Relaxed crystal structures

K4BaU3O12 (Im-3m), relaxed in r2SCAN:
{"group": "Im-3m", "cell": {"a": 8.825}, "sites": [["K", "8c", 0.25, 0.25, 0.25], ["Ba", "2a", 0, 0, 0], ["U", "6b", 0, 0.5, 0.5], ["O", "12d", 0.25, 0, 0.5], ["O", "12e", 0.2841, 0, 0]]}

K4CaU3O12 (Im-3m), relaxed in r2SCAN:
{"group": "Im-3m", "cell": {"a": 8.601}, "sites": [["K", "8c", 0.25, 0.25, 0.25], ["Ca", "2a", 0, 0, 0], ["U", "6b", 0, 0.5, 0.5], ["O", "12d", 0.25, 0, 0.5], ["O", "12e", 0.2733, 0, 0]]}

K4Ta3NbO12 (Im-3m), relaxed in r2SCAN:
{"group": "Im-3m", "cell": {"a": 7.983}, "sites": [["K", "8c", 0.25, 0.25, 0.25], ["Nb", "2a", 0, 0, 0], ["Ta", "6b", 0, 0.5, 0.5], ["O", "12d", 0.25, 0, 0.5], ["O", "12e", 0.2502, 0, 0]]}

K4Ta3NbO12 (R-3m), relaxed in r2SCAN:
{"group": "R-3m", "cell": {"a": 7.479, "c": 18.342}, "sites": [["K", "3b", 0, 0, 0.5], ["K", "9e", 0.5, 0, 0], ["Nb", "3a", 0, 0, 0], ["Ta", "9d", 0.5, 0, 0.5], ["O", "18h", 0.8743, 0.1257, 0.0623], ["O", "18h", 0.1257, 0.8743, 0.1878]]}

K4NbSb3O12 (R-3m), relaxed in r2SCAN:
{"group": "R-3m", "cell": {"a": 7.414, "c": 18.355}, "sites": [["K", "3b", 0, 0, 0.5], ["K", "9e", 0.5, 0, 0], ["Nb", "3a", 0, 0, 0], ["Sb", "9d", 0.5, 0, 0.5], ["O", "18h", 0.8733, 0.1267, 0.0623], ["O", "18h", 0.1298, 0.8702, 0.1901]]}

K4Sb3AsO12 (R-3m), relaxed in r2SCAN:
{"group": "R-3m", "cell": {"a": 7.335, "c": 17.767}, "sites": [["K", "3b", 0, 0, 0.5], ["K", "9e", 0.5, 0, 0], ["As", "3a", 0, 0, 0], ["Sb", "9d", 0.5, 0, 0.5], ["O", "18h", 0.8772, 0.1228, 0.0579], ["O", "18h", 0.1302, 0.8698, 0.1925]]}

K4MgTe3O12 (R-3m), relaxed in r2SCAN:
{"group": "R-3m", "cell": {"a": 7.437, "c": 18.074}, "sites": [["K", "3b", 0, 0, 0.5], ["K", "9e", 0.5, 0, 0], ["Mg", "3a", 0, 0, 0], ["Te", "9d", 0.5, 0, 0.5], ["O", "18h", 0.8643, 0.1357, 0.0664], ["O", "18h", 0.1297, 0.8703, 0.1876]]}

K4VSb3O12 (R-3m), relaxed in r2SCAN:
{"group": "R-3m", "cell": {"a": 7.354, "c": 17.967}, "sites": [["K", "3b", 0, 0, 0.5], ["K", "9e", 0.5, 0, 0], ["V", "3a", 0, 0, 0], ["Sb", "9d", 0.5, 0, 0.5], ["O", "18h", 0.8782, 0.1218, 0.0604], ["O", "18h", 0.1303, 0.8697, 0.192]]}

K4BeTe3O12 (R-3m), relaxed in r2SCAN:
{"group": "R-3m", "cell": {"a": 7.367, "c": 17.542}, "sites": [["K", "3b", 0, 0, 0.5], ["K", "9e", 0.5, 0, 0], ["Be", "3a", 0, 0, 0], ["Te", "9d", 0.5, 0, 0.5], ["O", "18h", 0.8712, 0.1288, 0.0638], ["O", "18h", 0.1301, 0.8699, 0.1905]]}

K4ZnTe3O12 (R-3m), relaxed in r2SCAN:
{"group": "R-3m", "cell": {"a": 7.445, "c": 18.062}, "sites": [["K", "3b", 0, 0, 0.5], ["K", "9e", 0.5, 0, 0], ["Zn", "3a", 0, 0, 0], ["Te", "9d", 0.5, 0, 0.5], ["O", "18h", 0.8633, 0.1367, 0.0659], ["O", "18h", 0.1297, 0.8703, 0.1872]]}

K4MgTe3O12 (P1), relaxed in r2SCAN:
{"group": "P1", "cell": {"a": 9.401, "b": 5.339, "c": 6.825, "alpha": 90.34, "beta": 62.92, "gamma": 90.29}, "sites": [["K", "1a", 0.65, 0, 0.05], ["K", "1a", 0.3662, 0.0096, 0.9151], ["K", "1a", 0.1193, 0.5088, 0.0805], ["K", "1a", 0.8421, 0.4993, 0.922], ["Mg", "1a", 0.8205, 0.0016, 0.4841], ["Te", "1a", 0.1489, 0.0057, 0.502], ["Te", "1a", 0.335, 0.5072, 0.4866], ["Te", "1a", 0.6694, 0.4998, 0.5053], ["O", "1a", 0.9447, 0.9083, 0.6954], ["O", "1a", 0.7194, 0.3034, 0.6925], ["O", "1a", 0.6188, 0.7825, 0.6876], ["O", "1a", 0.4191, 0.403, 0.6794], ["O", "1a", 0.244, 0.8145, 0.6681], ["O", "1a", 0.134, 0.3235, 0.6715], ["O", "1a", 0.0787, 0.0985, 0.2994], ["O", "1a", 0.2502, 0.6944, 0.3158], ["O", "1a", 0.3589, 0.1924, 0.3213], ["O", "1a", 0.5453, 0.6195, 0.3128], ["O", "1a", 0.7278, 0.2208, 0.3159], ["O", "1a", 0.8465, 0.6845, 0.3044]]}

K4MgTe3O12 (R-3m), relaxed in r2SCAN:
{"group": "R-3m", "cell": {"a": 5.859, "c": 29.017}, "sites": [["K", "6c", 0, 0, 0.1216], ["K", "6c", 0, 0, 0.2847], ["Mg", "3a", 0, 0, 0], ["Te", "3b", 0, 0, 0.5], ["Te", "6c", 0, 0, 0.4032], ["O", "18h", 0.144, 0.856, 0.4564], ["O", "18h", 0.8376, 0.1624, 0.3751]]}
